Relaxed crystal structures

VO2 (P42/mnm), relaxed in r2SCAN+U+rVV10:
{"group": "P4_2/mnm", "cell": {"a": 4.43, "c": 2.987}, "sites": [["V", "2a", 0, 0, 0], ["O", "4f", 0.2981, 0.2981, 0]]}

V2O3 (C2/c), relaxed in r2SCAN+U+rVV10:
{"group": "C2/c", "cell": {"a": 8.633, "b": 5.048, "c": 5.469, "beta": 122.15}, "sites": [["V", "8f", 0.0998, 0.2497, 0.0519], ["O", "4e", 0, 0.0601, 0.25], ["O", "8f", 0.1529, 0.4005, 0.7527]]}

CrVO3 (R-3), relaxed in r2SCAN+U+rVV10:
{"group": "R-3", "cell": {"a": 4.978, "c": 13.781}, "sites": [["V", "6c", 0, 0, 0.3503], ["Cr", "6c", 0, 0, 0.153], ["O", "18f", 0.3068, 0.001, 0.2489]]}

V2O3(OH) (Pm), relaxed in r2SCAN+U+rVV10:
{"group": "Pm", "cell": {"a": 4.757, "b": 2.972, "c": 4.459, "beta": 86.87}, "sites": [["V", "1a", 0.99, 0, 0.99], ["V", "1b", 0.524, 0.5, 0.5226], ["O", "1a", 0.3557, 0, 0.2746], ["O", "1a", 0.6993, 0, 0.7513], ["O", "1b", 0.8478, 0.5, 0.2364], ["O", "1b", 0.1998, 0.5, 0.8032], ["H", "1a", 0.4768, 0, 0.0886]]}

CrVO3(OH) (Pm), relaxed in r2SCAN+U+rVV10:
{"group": "Pm", "cell": {"a": 4.743, "b": 2.941, "c": 4.424, "beta": 87.39}, "sites": [["V", "1a", 0.985, 0, 0.985], ["Cr", "1b", 0.5186, 0.5, 0.5178], ["O", "1a", 0.3536, 0, 0.2725], ["O", "1a", 0.6864, 0, 0.7443], ["O", "1b", 0.8429, 0.5, 0.2293], ["O", "1b", 0.1901, 0.5, 0.7974], ["H", "1a", 0.476, 0, 0.0865]]}

SrLaV2O6 (I-4), relaxed in r2SCAN+U+rVV10:
{"group": "I-4", "cell": {"a": 5.478, "c": 7.751}, "sites": [["V", "2a", 0, 0, 0], ["V", "2b", 0, 0, 0.5], ["La", "2c", 0, 0.5, 0.25], ["Sr", "2d", 0, 0.5, 0.75], ["O", "4e", 0, 0, 0.241], ["O", "8g", 0.2124, 0.2891, 0.0051]]}

V2O3(OH) (P21), relaxed in r2SCAN+U+rVV10:
{"group": "P2_1", "cell": {"a": 5.772, "b": 4.815, "c": 4.43, "beta": 89.47}, "sites": [["V", "2a", 0.8548, -0.0211, 0.7318], ["V", "2a", 0.3888, 0, 0.7397], ["O", "2a", 0.8769, 0.338, -0.004], ["O", "2a", 0.8809, 0.654, 0.4821], ["O", "2a", 0.3699, 0.3225, 0.0202], ["O", "2a", 0.3752, 0.679, 0.4937], ["H", "2a", 0.8829, 0.4625, 0.8181]]}

CrVO3(OH) (P21), relaxed in r2SCAN+U+rVV10:
{"group": "P2_1", "cell": {"a": 5.96, "b": 4.697, "c": 4.324, "beta": 90.19}, "sites": [["Cr", "2a", 0.8712, -0.0211, 0.7376], ["V", "2a", 0.3849, 0.0113, 0.7426], ["O", "2a", 0.8765, 0.3326, -0.0043], ["O", "2a", 0.873, 0.6365, 0.4906], ["O", "2a", 0.374, 0.3019, 0.0216], ["O", "2a", 0.3749, 0.6619, 0.4855], ["H", "2a", 0.8755, 0.4591, 0.8078]]}

V2O3(OH) (Pmc21), relaxed in r2SCAN+U+rVV10:
{"group": "Pmc2_1", "cell": {"a": 2.976, "b": 4.717, "c": 9.54}, "sites": [["V", "2a", 0, 0.8033, 0.15], ["V", "2b", 0.5, 0.707, 0.8633], ["O", "2a", 0, 0.513, 0.9726], ["O", "2a", 0, -0.0794, 0.7751], ["O", "2b", 0.5, 0.9415, 0.0337], ["O", "2b", 0.5, 0.5834, 0.2241], ["H", "2a", 0, 0.3094, 0.9874]]}

CrVO3(OH) (Pm), relaxed in r2SCAN+U+rVV10:
{"group": "Pm", "cell": {"a": 4.701, "b": 2.994, "c": 4.36, "beta": 86.5}, "sites": [["Cr", "1a", 0.995, 0, 0.995], ["V", "1b", 0.5157, 0.5, 0.5214], ["O", "1a", 0.3438, 0, 0.256], ["O", "1a", 0.6732, 0, 0.73], ["O", "1b", 0.8163, 0.5, 0.2244], ["O", "1b", 0.1893, 0.5, 0.7665], ["H", "1a", 0.4755, 0, 0.0697]]}

V2O3(OH) (Pm), relaxed in r2SCAN+U+rVV10:
{"group": "Pm", "cell": {"a": 4.77, "b": 2.977, "c": 4.404, "beta": 86.43}, "sites": [["V", "1a", 0.995, 0, 0.995], ["V", "1b", 0.5175, 0.5, 0.5229], ["O", "1a", 0.3492, 0, 0.2591], ["O", "1a", 0.6715, 0, 0.7342], ["O", "1b", 0.8192, 0.5, 0.2291], ["O", "1b", 0.1887, 0.5, 0.7673], ["H", "1a", 0.477, 0, 0.0733]]}

V3O5(OH) (Cm), relaxed in r2SCAN+U+rVV10:
{"group": "Cm", "cell": {"a": 13.929, "b": 2.978, "c": 4.63, "beta": 88.43}, "sites": [["V", "2a", 0, 0, 0], ["V", "2a", 0.8484, 0.5, 0.5185], ["V", "2a", 0.1502, 0.5, 0.4827], ["O", "2a", 0.9355, 0.5, 0.8038], ["O", "2a", 0.0665, 0.5, 0.2055], ["O", "2a", 0.8995, 0, 0.31], ["O", "2a", 0.1022, 0, 0.7051], ["O", "2a", 0.7739, 0, 0.7379], ["O", "2a", 0.2318, 0, 0.3196], ["H", "2a", 0.7683, 0, 0.9473]]}
